Relaxed point defects in Bi2InTaO7 (Imma)

Each is one defect in a periodic cell, named by the atoms that it adds and removes. Nearby atoms may have rearranged, and its site needn't be the most stable one. Unless it was free, the lattice is the bulk crystal's, which may come from another functional.

One interstitial In atom (Bi16In9O56Ta8, charge +2, atomic moments summing to 0.8 μB), loosely relaxed in r2SCAN:
89
Lattice="7.4866 7.5775 0 7.4866 -7.5775 0 0 0 -10.688" pbc="T T T"
O 3.739 -1.892 -10.652
Ta 11.185 -0.076 -10.658
Ta 3.711 0.005 -10.671
Bi 14.735 -0.037 -10.669
Ta 11.25 3.757 -10.666
Bi 7.291 -0.115 -10.606
O 11.264 1.862 -10.575
Ta 3.825 3.751 -10.446
O 3.758 1.828 -9.801
O 12.776 -0.175 -9.46
O 7.588 -5.69 -9.388
O 9.688 -3.571 -9.352
O 7.399 1.895 -9.359
O 9.647 3.743 -9.361
O 5.142 -3.756 -9.264
O 5.319 -0.174 -9.291
O 9.804 -0.121 -9.339
O 2.37 -0.2 -9.195
O 5.22 4 -9.213
O 7.55 5.703 -9.157
O 7.44 -1.881 -9.111
In 9.263 -1.818 -8.089
Bi 5.561 1.672 -8.05
In 9.38 5.588 -8.102
In 5.751 5.782 -8.09
In 5.59 -1.951 -8.042
Bi 1.915 1.586 -8.025
Bi 9.203 2.012 -7.953
Bi 5.8 -5.386 -7.917
O 11.251 -1.791 -7.273
O 3.731 -2.074 -7.071
O 11.246 2.146 -7.012
O 1.306 -0.338 -6.79
O 6.087 -0.275 -6.755
O 6.273 -3.553 -6.734
O 3.736 1.907 -6.651
O 13.432 -0.255 -6.562
O 9.013 -0.25 -6.564
O 8.941 3.999 -6.63
O 6.045 4.282 -6.567
O 9.081 -3.325 -6.545
O 7.446 1.914 -5.951
O 7.568 -5.682 -5.868
Bi 11.227 -3.449 -5.88
Bi 11.303 0.148 -5.617
Bi 10.981 3.922 -5.51
Ta 0.032 -0.014 -5.4
Ta 7.445 0.004 -5.424
Ta 7.654 -3.803 -5.264
Ta 7.346 3.767 -5.255
Bi 3.783 0.208 -5.019
O 7.532 -1.869 -4.712
O 7.448 5.696 -4.642
O 11.175 -1.626 -4.345
O 1.538 0.194 -4.092
O 5.895 0.236 -4.127
O 6.171 -3.992 -3.954
O 3.737 -1.893 -3.959
O 8.965 3.642 -4.013
O 9.022 -4.203 -3.949
O 13.655 0.338 -3.937
O 8.639 0.411 -3.866
O 6.077 3.337 -3.929
O 11.21 1.824 -3.765
O 3.739 1.693 -3.353
In 11.13 -3.818 -2.897
Bi 5.703 -2.123 -2.828
Bi 13.169 -1.497 -2.826
Bi 9.238 -1.408 -2.834
Bi 9.251 5.568 -2.771
In 12.992 1.954 -2.658
In 1.63 1.649 -2.581
In 5.825 1.67 -2.56
In 9.447 1.999 -2.636
O 7.333 -5.66 -1.555
O 4.989 -3.82 -1.497
O 7.577 -1.879 -1.454
O 9.926 0.162 -1.484
O 7.621 1.921 -1.531
O 7.364 5.689 -1.488
O 12.73 0.114 -1.394
O 2.333 0.1 -1.278
O 9.676 3.776 -1.314
O 9.792 -4.324 -1.189
O 5.276 0.113 -1.186
O 5.025 3.26 -1.246
O 11.223 -1.985 -0.386
Bi 7.84 -3.864 -0.069
Bi 7.593 3.713 -0.073

O in place of one Ta atom (Bi16In8O57Ta7, charge -1), loosely relaxed in r2SCAN:
88
Lattice="7.4866 7.5775 0 7.4866 -7.5775 0 0 0 -10.688" pbc="T T T"
Bi 7.797 -0.174 -10.617
Ta 3.781 3.819 -10.616
Ta 11.2 3.785 -10.634
Bi 7.564 7.391 -10.447
O 3.817 1.892 -10.26
O 11.155 1.863 -9.982
O 2.176 -0.246 -9.469
O 5.292 4.132 -9.45
O 5.365 -3.576 -9.375
O 9.9 -3.435 -9.384
O 12.662 -0.352 -9.422
O 9.739 -0.211 -9.37
O 7.462 -5.753 -9.286
O 5.018 -0.224 -9.255
O 7.49 1.689 -9.295
O 10.059 4.153 -9.136
O 7.508 -1.777 -9.01
O 7.529 5.875 -8.882
Bi 9.521 1.811 -8.21
Bi 5.577 1.547 -8.101
In 5.626 -1.869 -7.976
In 9.356 -1.868 -7.985
In 5.655 5.717 -7.981
Bi 9.219 -5.643 -7.855
In 1.935 -1.778 -7.921
Bi 5.691 -5.492 -7.846
O 11.25 -1.866 -7
O 6.271 -0.073 -6.862
O 3.787 -1.575 -6.801
O 5.852 -3.535 -6.693
O 9.081 -3.533 -6.671
O 1.597 0.006 -6.742
O 9.067 -0.024 -6.724
O 3.826 1.578 -6.619
O 11.148 2.017 -6.594
O 8.806 4.298 -6.571
O 7.486 -5.444 -6.464
O 13.27 -0.032 -6.529
O 6.035 4.279 -6.475
O 7.405 1.975 -5.584
Bi 3.995 3.902 -5.561
Ta 7.514 -3.794 -5.423
O 14.144 -0.054 -5.367
Ta 7.578 0.063 -5.352
Bi 3.184 0.016 -5.346
Bi 11.061 0.02 -5.319
O 7.484 -1.882 -5.245
Ta 7.579 3.88 -5.23
Bi 11.317 3.693 -5.144
O 5.985 -4.114 -4.179
O 13.302 0.052 -4.184
O 11.208 -2.053 -4.085
O 3.771 -1.56 -4.062
O 9.048 0.176 -4.059
O 7.504 5.46 -4.074
O 8.768 -4.034 -3.962
O 1.549 0.065 -3.959
O 9.123 3.485 -4.023
O 5.817 3.584 -4.01
O 6.263 0.084 -3.866
O 3.736 1.621 -3.88
O 11.279 1.893 -3.715
In 5.699 -5.679 -2.761
In 5.586 1.874 -2.767
Bi 5.696 5.535 -2.798
In 1.872 1.81 -2.741
In 9.392 1.837 -2.655
Bi 9.25 5.786 -2.744
Bi 9.494 -2.218 -2.575
Bi 5.568 -1.583 -2.612
O 7.515 -5.597 -1.723
O 7.471 1.976 -1.741
O 10.081 -4.102 -1.551
O 7.483 -1.999 -1.479
O 5.091 0.217 -1.449
O 12.563 0.361 -1.445
O 2.226 0.188 -1.339
O 9.698 0.228 -1.255
O 5.368 3.54 -1.311
O 7.498 5.593 -1.284
O 5.259 -4.175 -1.212
O 9.853 3.407 -1.223
O 11.161 -1.889 -0.663
O 3.855 -1.903 -0.505
Bi 7.293 3.586 -0.196
Bi 7.193 -3.961 -0.134
Ta 3.653 0 -0.05
Ta 11.337 0.004 -0.086

O in place of one Ta atom (Bi16In8O57Ta7, charge -3), loosely relaxed in r2SCAN:
88
Lattice="7.4866 7.5775 0 7.4866 -7.5775 0 0 0 -10.688" pbc="T T T"
Ta 11.157 -3.749 -10.677
Ta 3.694 -0.003 -10.635
Ta 11.326 0.026 -10.631
Bi 7.27 -3.64 -10.485
O 3.585 1.902 -10.418
O 11.2 1.923 -9.917
O 7.412 -5.749 -9.417
O 9.757 -3.432 -9.447
O 2.154 -0.216 -9.429
O 9.703 -0.207 -9.377
O 7.564 1.959 -9.351
O 5.236 3.869 -9.388
O 5.354 -3.547 -9.348
O 4.985 -0.05 -9.163
O 9.962 4.084 -9.237
O 12.601 -0.183 -9.135
O 7.426 -1.882 -9.023
O 7.458 5.632 -9.049
Bi 9.518 2.215 -8.154
In 5.506 -1.849 -8.02
In 9.345 -1.829 -8.035
Bi 1.777 1.713 -7.991
In 5.664 5.608 -8.031
In 9.294 5.742 -7.986
Bi 13.168 1.756 -7.945
Bi 5.769 1.718 -7.803
O 11.269 -1.976 -7.127
O 3.663 -1.998 -6.942
O 3.786 1.993 -6.892
O 1.701 -0.06 -6.793
O 8.7 4.029 -6.794
O 6.113 -0.261 -6.692
O 11.225 2.029 -6.657
O 7.526 -5.448 -6.57
O 5.941 -3.326 -6.55
O 9.046 -3.345 -6.555
O 8.934 -0.27 -6.611
O 13.355 -0.127 -6.537
O 5.961 4.099 -6.544
Bi 11.317 -3.643 -5.652
O 7.282 1.859 -5.712
Ta 7.497 -3.871 -5.489
O 14.177 0.059 -5.358
Bi 4.024 -3.708 -5.319
Ta 7.525 -0.064 -5.323
Bi 3.429 0.044 -5.335
Ta 7.549 3.785 -5.258
Bi 10.999 0.143 -5.188
O 7.484 -1.949 -4.695
O 7.519 5.471 -4.308
O 6.014 -4.3 -4.205
O 13.287 0.037 -4.2
O 11.11 -1.914 -4.066
O 9.038 3.36 -4.125
O 8.752 -4.168 -3.97
O 3.835 -1.815 -3.983
O 1.707 0.041 -3.981
O 8.992 0.258 -4.024
O 5.953 3.541 -3.978
O 6.189 0.156 -3.813
O 3.758 1.823 -3.729
O 11.26 1.735 -3.619
Bi 9.223 -2.271 -2.887
Bi 5.698 5.497 -2.902
Bi 9.247 5.776 -2.865
In 5.68 -5.714 -2.698
In 1.946 1.775 -2.714
In 5.578 1.905 -2.67
Bi 5.616 -1.569 -2.62
In 9.363 1.875 -2.641
O 7.564 -5.887 -1.763
O 9.974 -3.947 -1.556
O 7.473 1.897 -1.622
O 7.423 5.696 -1.469
O 5.039 0.2 -1.401
O 7.518 -1.851 -1.329
O 2.179 0.053 -1.309
O 12.663 0.368 -1.254
O 9.939 3.437 -1.312
O 5.294 3.597 -1.305
O 5.32 -4.157 -1.215
O 9.78 0.324 -1.189
O 3.878 -1.909 -0.38
O 11.359 -1.843 -0.369
Bi 0.114 0.057 -0.199
Ta 3.794 -3.82 -0.052
Bi 7.863 0.082 -0.033
Bi 7.178 3.802 -0.026

O in place of one Ta atom (Bi16In8O57Ta7, charge -5), loosely relaxed in r2SCAN:
88
Lattice="7.4866 7.5775 0 7.4866 -7.5775 0 0 0 -10.688" pbc="T T T"
Bi 7.838 -3.892 -10.681
Ta 3.737 -3.739 -10.661
Bi 7.455 7.425 -10.618
O 11.422 1.872 -10.512
Bi 7.35 -0.245 -10.39
O 3.895 1.889 -10.055
O 12.772 -0.322 -9.561
O 5.243 -3.475 -9.503
O 5.286 -0.423 -9.547
O 9.846 -0.254 -9.508
O 9.84 -3.374 -9.44
O 7.62 -5.921 -9.3
O 7.407 1.921 -9.279
O 5.136 4.088 -9.254
O 2.448 -0.204 -9.21
O 9.915 3.935 -9.201
O 7.576 5.871 -8.986
O 7.529 -1.798 -8.9
In 1.925 -1.861 -7.956
In 5.554 -1.944 -8.032
In 9.47 -1.809 -8.018
In 13.181 -1.783 -8.003
Bi 5.566 2.296 -8.002
Bi 5.786 -5.711 -7.928
Bi 1.872 1.629 -7.853
Bi 9.198 2.112 -7.768
O 11.31 -1.846 -7.01
O 3.763 -1.948 -6.902
O 13.211 0.013 -6.864
O 6.077 -0.311 -6.776
O 11.208 1.953 -6.801
O 6.162 4.093 -6.771
O 8.974 -0.148 -6.73
O 8.868 4.088 -6.679
O 5.903 -3.573 -6.646
O 8.964 -3.313 -6.636
O 1.784 -0.128 -6.64
O 7.541 -5.51 -6.54
O 3.811 1.985 -6.519
O 7.53 1.923 -6.027
Bi 11.371 -0.07 -5.622
Ta 7.563 -3.853 -5.51
Ta 7.407 0.002 -5.484
Bi 3.586 -0.1 -5.364
Bi 3.953 -3.867 -5.292
Ta 7.479 3.882 -5.243
Bi 3.674 3.626 -5.04
O 7.54 -1.898 -4.859
O 7.57 5.547 -4.376
O 8.83 -4.348 -4.154
O 13.128 -0.249 -4.183
O 5.881 3.409 -4.205
O 6.029 -3.902 -4.08
O 6.081 0.325 -4.113
O 8.935 3.378 -4.076
O 8.854 0.243 -4.002
O 14.141 0.785 -4.022
O 3.819 -2.031 -3.937
O 11.083 -1.863 -3.865
O 1.964 0.003 -3.837
O 11.302 1.974 -3.714
O 3.679 2.065 -3.537
Bi 9.215 -1.544 -2.865
Bi 9.233 5.694 -2.878
Bi 5.682 -2.044 -2.777
In 9.218 -5.822 -2.677
In 5.603 1.816 -2.702
In 9.444 1.867 -2.706
In 5.61 -5.59 -2.638
Bi 13.028 -1.78 -2.638
O 7.497 1.897 -1.745
O 7.421 -5.426 -1.572
O 4.955 -3.777 -1.587
O 9.916 0.099 -1.553
O 4.998 0.163 -1.476
O 12.767 0.15 -1.502
O 7.476 5.615 -1.403
O 5.292 3.405 -1.251
O 9.773 -4.191 -1.227
O 9.632 3.384 -1.18
O 7.459 -1.989 -1.146
O 2.106 0.349 -1.111
O 11.384 -1.951 -0.678
O 3.47 -1.882 -0.451
Bi 7.551 3.534 -0.305
Ta 11.278 -0.017 -0.077
Ta 3.7 0.02 -0.044
Ta 3.792 3.775 -0.028

O in place of one Ta atom (Bi16In8O57Ta7, charge -2, atomic moments summing to 0.9 μB), loosely relaxed in r2SCAN:
88
Lattice="7.4866 7.5775 0 7.4866 -7.5775 0 0 0 -10.688" pbc="T T T"
Ta 3.682 0.003 -10.625
Ta 11.331 0.023 -10.617
Bi 7.313 -3.615 -10.499
O 3.6 1.915 -10.449
O 11.235 1.922 -9.869
O 9.763 -3.405 -9.463
O 7.388 -5.729 -9.426
O 2.145 -0.193 -9.418
O 9.698 -0.206 -9.379
O 7.549 1.947 -9.358
O 5.244 3.866 -9.428
O 5.378 -3.636 -9.286
O 9.936 4.067 -9.237
O 12.599 -0.186 -9.121
O 4.969 -0.039 -9.141
O 7.462 5.606 -9.059
O 7.404 -1.89 -9.029
Bi 9.483 2.197 -8.136
In 5.643 5.571 -8.09
Bi 5.641 -5.697 -8.041
In 5.498 -1.861 -8.022
In 9.325 -1.813 -8.036
Bi 1.753 1.686 -7.953
In 9.297 5.74 -7.988
Bi 5.756 1.686 -7.818
O 11.267 -1.975 -7.148
O 3.669 -2.019 -6.95
O 3.768 1.994 -6.913
O 1.692 -0.089 -6.774
O 8.699 4.014 -6.799
O 6.118 -0.274 -6.701
O 11.21 2.035 -6.668
O 5.936 -3.373 -6.569
O 9.017 -3.357 -6.594
O 8.949 -0.251 -6.599
O 7.505 -5.493 -6.514
O 13.42 -0.188 -6.455
O 5.946 4.12 -6.538
Bi 11.315 -3.628 -5.679
O 7.258 1.858 -5.712
Ta 7.501 -3.885 -5.484
O 14.186 0.036 -5.352
Bi 4.025 -3.704 -5.333
Ta 7.505 -0.062 -5.319
Bi 3.427 0.048 -5.318
Ta 7.543 3.787 -5.269
Bi 10.947 0.147 -5.201
O 7.494 -1.948 -4.725
O 7.495 5.49 -4.354
O 6.014 -4.26 -4.18
O 13.396 0.123 -4.245
O 11.122 -1.906 -4.085
O 9.018 3.365 -4.117
O 8.761 -4.172 -3.978
O 3.82 -1.805 -3.98
O 1.687 0.058 -3.998
O 9.001 0.273 -4.04
O 5.966 3.528 -3.957
O 6.201 0.135 -3.8
O 3.772 1.79 -3.709
O 11.291 1.709 -3.613
Bi 9.221 -2.27 -2.9
Bi 9.223 5.787 -2.9
Bi 5.661 5.405 -2.849
In 1.953 1.768 -2.713
In 5.591 1.88 -2.661
In 5.672 -5.634 -2.641
Bi 5.608 -1.586 -2.598
In 9.376 1.88 -2.649
O 7.574 -5.884 -1.765
O 9.972 -3.937 -1.568
O 7.484 1.893 -1.619
O 7.401 5.691 -1.475
O 7.527 -1.851 -1.354
O 5.045 0.183 -1.385
O 2.181 0.026 -1.308
O 9.99 3.432 -1.326
O 5.304 3.64 -1.349
O 5.346 -4.106 -1.172
O 9.792 0.353 -1.181
O 12.673 0.42 -1.223
O 11.384 -1.836 -0.404
O 3.906 -1.915 -0.286
Bi 0.101 0.067 -0.216
Bi 7.862 0.105 -0.059
Ta 3.785 -3.823 -0.021
Ta 11.146 -3.739 -0.004
Bi 7.206 3.795 0

O in place of one Bi atom (Bi15In8O57Ta8, charge +1), loosely relaxed in r2SCAN:
88
Lattice="7.4866 7.5775 0 7.4866 -7.5775 0 0 0 -10.688" pbc="T T T"
Ta 3.756 0.011 -10.656
Ta 3.934 3.793 -10.684
Ta 11.071 3.825 -10.649
O 3.64 1.901 -10.166
O 11.281 1.892 -10.033
O 14.326 -0.456 -9.619
O 5.355 -0.267 -9.476
O 7.537 1.765 -9.472
O 9.552 4.229 -9.51
O 7.442 -5.223 -9.379
O 9.75 -3.583 -9.45
O 4.907 -3.55 -9.198
O 7.498 -2.134 -9.195
O 2.536 -0.292 -9.216
O 10.109 -0.337 -9.175
O 12.915 -0.25 -9.233
O 5.062 3.957 -9.151
O 7.231 5.889 -8.951
Bi 5.564 -5.389 -8.171
In 5.626 -1.864 -8.078
Bi 9.376 1.474 -8.075
Bi 1.979 1.794 -8.148
In 9.317 -2.054 -7.977
In 9.311 5.728 -7.999
Bi 5.786 2.091 -7.888
In 12.858 -1.933 -7.814
O 3.737 -1.859 -6.968
O 8.615 -0.278 -6.987
O 8.872 -3.851 -6.786
O 6.061 -3.57 -6.757
O 11.058 -1.937 -6.811
O 11.24 1.756 -6.772
O 3.788 1.894 -6.846
O 5.896 -0.266 -6.667
O 1.325 -0.108 -6.716
O 6.168 4.007 -6.741
O 8.992 4.13 -6.647
O 13.403 -0.376 -6.42
O 7.493 1.893 -6.061
O 7.285 -5.71 -5.548
Bi 4 -0.143 -5.501
Ta 7.459 -3.812 -5.442
Ta 7.48 0.037 -5.37
Bi 10.913 3.78 -5.438
Ta 7.517 3.797 -5.278
Ta 7.487 7.532 -5.325
Bi 11.486 0.05 -5.201
Bi 3.763 3.689 -5.123
O 7.651 -1.89 -4.986
O 7.63 5.662 -4.738
O 9.072 -3.927 -4.089
O 3.758 -1.984 -4.08
O 5.984 0.246 -4.146
O 8.923 0.263 -4.115
O 9.012 3.347 -4.137
O 6.033 3.466 -4.098
O 6.179 -3.874 -3.884
O 13.448 0.118 -3.859
O 11.194 -1.979 -3.784
O 1.228 0.299 -3.789
O 11.331 1.866 -3.72
O 3.714 1.98 -3.661
Bi 9.203 -1.968 -2.971
In 5.617 1.841 -2.73
In 9.445 1.809 -2.716
In 5.707 -5.626 -2.637
In 9.362 -5.556 -2.624
Bi 5.445 -2.231 -2.602
Bi 1.858 -1.449 -2.596
Bi 13.11 -1.589 -2.356
O 7.514 1.839 -1.724
O 7.546 -5.203 -1.602
O 7.581 5.597 -1.476
O 4.907 -4.012 -1.436
O 2.484 0.323 -1.43
O 9.804 -3.758 -1.327
O 7.361 -2.225 -1.29
O 9.852 0.155 -1.323
O 5.295 0.284 -1.278
O 12.703 0.343 -1.296
O 5.221 3.42 -1.301
O 9.653 3.329 -1.228
O 3.711 -1.891 -0.598
O 11.563 -1.863 -0.389
Bi 7.673 3.662 -0.26
Bi 7.203 0.022 -0.135
Ta 11.226 0.041 -0.065
Bi 7.956 -3.753 -0.022

O in place of one Bi atom (Bi15In8O57Ta8, charge +3), loosely relaxed in r2SCAN:
88
Lattice="7.4866 7.5775 0 7.4866 -7.5775 0 0 0 -10.688" pbc="T T T"
Ta 11.196 0.055 -10.676
Ta 11.067 3.834 -10.658
Ta 3.794 0.028 -10.614
O 3.727 1.913 -10.115
O 11.272 1.889 -10.053
O 14.339 -0.507 -9.634
O 9.725 -3.624 -9.487
O 7.481 1.893 -9.499
O 9.572 4.176 -9.484
O 5.38 -0.27 -9.434
O 7.412 -5.258 -9.348
O 10.188 -0.645 -9.301
O 12.933 -0.302 -9.269
O 4.885 -3.547 -9.179
O 7.451 -2.168 -9.199
O 2.555 -0.299 -9.216
O 5.008 4.091 -9.178
O 7.248 5.885 -8.9
Bi 5.522 -5.379 -8.183
Bi 1.949 1.834 -8.159
In 9.298 -2.036 -7.956
In 1.855 -1.856 -7.985
In 5.572 -1.885 -8.015
Bi 9.208 1.929 -7.877
Bi 5.675 2.003 -7.922
In 12.87 -1.919 -7.776
O 8.637 -0.229 -7.037
O 3.71 -1.852 -6.888
O 8.836 3.982 -6.862
O 8.816 -3.869 -6.831
O 1.278 -0.05 -6.754
O 6.022 -3.651 -6.748
O 11.05 -1.863 -6.734
O 5.845 -0.164 -6.719
O 11.143 1.817 -6.652
O 3.749 1.932 -6.73
O 5.939 3.938 -6.644
O 13.344 -0.255 -6.427
O 7.518 1.893 -6.255
O 7.3 -5.703 -5.368
Ta 7.48 -3.803 -5.432
Bi 3.974 -0.111 -5.449
Ta 7.51 0.003 -5.437
Bi 11.394 0.009 -5.342
Ta 7.548 3.761 -5.325
Ta 7.492 7.536 -5.341
Bi 4.009 3.626 -5.152
Bi 11.165 3.688 -5.165
O 7.614 -1.887 -5.121
O 7.576 5.628 -4.975
O 5.976 0.184 -4.182
O 8.883 0.35 -4.175
O 6.09 3.269 -4.155
O 9.035 3.348 -4.193
O 8.963 -3.89 -4.013
O 5.972 -3.778 -3.989
O 3.627 -1.924 -3.818
O 13.458 0.108 -3.82
O 1.28 0.186 -3.809
O 3.739 1.936 -3.697
O 11.354 1.947 -3.704
O 11.513 -2.054 -3.573
Bi 9.318 -2.076 -2.811
In 9.381 -5.58 -2.689
In 5.632 1.739 -2.711
In 9.445 1.796 -2.716
In 5.729 -5.533 -2.633
Bi 5.48 -2.123 -2.541
Bi 1.909 -1.438 -2.494
Bi 13.016 -1.347 -2.334
O 7.304 5.41 -1.9
O 7.543 1.799 -1.689
O 7.587 -5.185 -1.627
O 5.018 -3.938 -1.371
O 9.838 -3.725 -1.365
O 7.535 -2.176 -1.35
O 2.571 0.379 -1.439
O 9.882 0.168 -1.324
O 12.743 0.432 -1.276
O 9.681 3.36 -1.271
O 5.379 0.196 -1.24
O 5.258 3.287 -1.249
O 3.69 -1.874 -0.577
O 11.708 -1.853 -0.641
Bi 7.619 3.571 -0.323
Bi 7.917 -3.758 -0.002
Bi 7.265 -0.009 -0.045
Ta 3.958 3.81 -0.017

O in place of one Bi atom (Bi15In8O57Ta8, charge -1), loosely relaxed in r2SCAN:
88
Lattice="7.4866 7.5775 0 7.4866 -7.5775 0 0 0 -10.688" pbc="T T T"
Ta 3.809 -3.756 -10.623
Ta 11.133 -3.762 -10.618
Bi 7.502 -0.254 -10.43
O 3.809 1.899 -10.027
O 11.176 1.9 -9.953
O 7.503 6.841 -9.98
O 7.507 1.839 -9.481
O 7.497 -6.998 -9.44
O 5.403 -0.229 -9.433
O 9.59 -0.195 -9.404
O 5.229 4.018 -9.358
O 9.683 4.001 -9.348
O 4.968 -3.373 -9.222
O 9.952 -3.386 -9.226
O 2.694 -0.304 -9.152
O 12.309 -0.303 -9.168
O 7.492 -1.837 -8.932
O 7.495 5.854 -8.879
Bi 1.92 1.488 -8.261
Bi 13.06 1.511 -8.29
Bi 9.465 2.017 -8.232
Bi 5.579 2.136 -8.234
In 1.953 -1.931 -7.954
In 13.04 -1.926 -7.97
In 5.611 -1.818 -7.973
In 9.371 -1.82 -7.963
O 3.638 1.853 -6.962
O 11.263 -1.859 -6.862
O 3.743 -1.845 -6.853
O 11.373 1.84 -6.943
O 6.269 3.899 -6.873
O 1.395 -0.062 -6.778
O 13.461 -0.051 -6.74
O 9.071 3.899 -6.678
O 6.17 -3.306 -6.571
O 8.837 -0.22 -6.631
O 5.979 -0.214 -6.541
O 8.951 -3.29 -6.443
O 7.528 -5.584 -5.621
O 7.469 1.918 -5.46
Bi 10.887 -3.711 -5.382
Bi 3.995 0.047 -5.432
Bi 11.442 0.047 -5.407
Bi 11.076 3.865 -5.371
Ta 7.523 -7.5 -5.324
Ta 7.409 -3.71 -5.26
Ta 7.527 0.036 -5.316
Ta 7.491 3.852 -5.305
O 7.488 5.757 -5.293
O 7.471 -1.814 -4.41
O 13.413 0.157 -4.12
O 9.068 3.821 -4.064
O 3.819 -1.877 -4.043
O 11.102 -1.885 -4.045
O 5.9 0.189 -3.98
O 6.074 3.853 -3.976
O 5.989 -3.888 -3.89
O 9.072 -3.867 -3.936
O 1.336 0.098 -3.894
O 8.904 0.217 -3.893
O 3.744 1.935 -3.808
O 11.203 1.937 -3.826
Bi 5.688 -1.822 -2.801
Bi 9.271 -1.735 -2.783
In 13.029 1.864 -2.753
In 5.566 1.977 -2.757
In 9.393 1.991 -2.758
In 1.938 1.906 -2.737
Bi 12.974 -2.001 -2.513
Bi 1.986 -1.655 -2.507
O 7.477 -5.518 -1.989
O 7.475 2.173 -1.911
O 7.5 5.442 -1.785
O 2.486 0.333 -1.367
O 12.484 0.369 -1.353
O 5.081 3.618 -1.398
O 7.468 -2.297 -1.312
O 5.287 0.342 -1.341
O 9.694 0.357 -1.328
O 9.745 3.536 -1.262
O 5.215 -4.238 -1.158
O 9.664 -4.239 -1.111
O 3.756 -1.88 -0.578
O 11.177 -1.881 -0.568
Bi 7.485 -4.174 -0.359
Bi 7.647 3.672 -0.366
Ta 3.901 0.017 -0.072
Ta 11.128 0.016 -0.098

O in place of one Bi atom (Bi15In8O57Ta8, charge -3), loosely relaxed in r2SCAN:
88
Lattice="7.4866 7.5775 0 7.4866 -7.5775 0 0 0 -10.688" pbc="T T T"
Ta 3.762 -3.785 -10.682
Bi 7.57 3.991 -10.418
Bi 7.805 -3.641 -10.299
O 3.849 1.889 -10.31
O 11.388 1.904 -10.303
O 8.851 -5.654 -9.557
O 9.855 -3.126 -9.583
O 2.399 -0.655 -9.576
O 9.667 4.018 -9.501
O 4.993 -3.263 -9.398
O 5.174 4.119 -9.43
O 5.11 -0.251 -9.326
O 9.742 -0.123 -9.318
O 12.458 -0.318 -9.238
O 7.327 1.882 -9.238
O 7.513 -5.549 -8.911
O 7.49 5.548 -8.88
O 7.534 -2.036 -8.818
Bi 12.979 1.512 -8.08
Bi 5.35 1.803 -8.114
In 1.92 -1.902 -7.97
In 5.653 -1.827 -7.956
In 9.455 -1.846 -7.951
In 5.624 5.602 -7.933
Bi 9.153 1.705 -7.819
O 11.297 -2.043 -6.911
O 3.804 -1.914 -6.938
O 13.632 -0.158 -6.827
O 6.16 -0.012 -6.836
O 11.21 1.746 -6.81
O 6.14 3.783 -6.837
O 9.029 -0.227 -6.652
O 5.994 -3.541 -6.648
O 1.536 -0.347 -6.558
O 3.645 1.892 -6.579
O 9.124 4.027 -6.608
O 9.011 -3.437 -6.512
O 7.804 1.888 -5.913
O 7.408 -5.676 -5.665
Bi 3.667 -3.656 -5.581
Ta 7.432 -3.79 -5.425
Bi 10.981 -3.792 -5.446
Ta 0.028 -0.01 -5.373
Ta 7.417 3.753 -5.363
Ta 7.41 0.007 -5.302
Bi 3.445 0.16 -5.264
Bi 11.029 0.069 -5.094
O 7.336 5.651 -5.02
O 7.355 -1.857 -4.879
O 9.006 0.229 -4.062
O 1.48 0.262 -4.054
O 6.104 0.42 -4.06
O 6.12 3.41 -4.07
O 8.971 -3.903 -3.961
O 3.753 -2.105 -3.95
O 13.568 0.137 -3.967
O 8.92 3.639 -3.968
O 6.203 -4.003 -3.866
O 11.238 -1.835 -3.802
O 3.668 1.831 -3.671
O 11.222 1.778 -3.679
In 9.291 -5.656 -2.684
In 5.544 1.924 -2.665
In 9.326 1.908 -2.698
In 13.125 1.852 -2.681
Bi 5.589 -2.206 -2.606
Bi 9.364 -2.142 -2.569
Bi 9.414 5.404 -2.613
Bi 13.067 -1.682 -2.522
O 7.476 -5.849 -1.651
O 7.457 1.829 -1.704
O 5.084 -4.039 -1.469
O 5.126 3.629 -1.461
O 9.755 -3.987 -1.372
O 12.56 0.212 -1.41
O 9.723 3.589 -1.393
O 5.309 0.226 -1.317
O 2.284 0.34 -1.29
O 7.484 -1.964 -1.225
O 9.622 0.311 -1.224
O 7.589 5.776 -1.191
O 3.789 -1.91 -0.905
O 11.262 -1.845 -0.775
Bi 7.451 0.197 -0.248
Ta 3.803 -0.068 -0.06
Ta 3.823 3.759 -0.055
Ta 11.133 -0.024 -0.018
Bi 0.431 0.217 -0.028
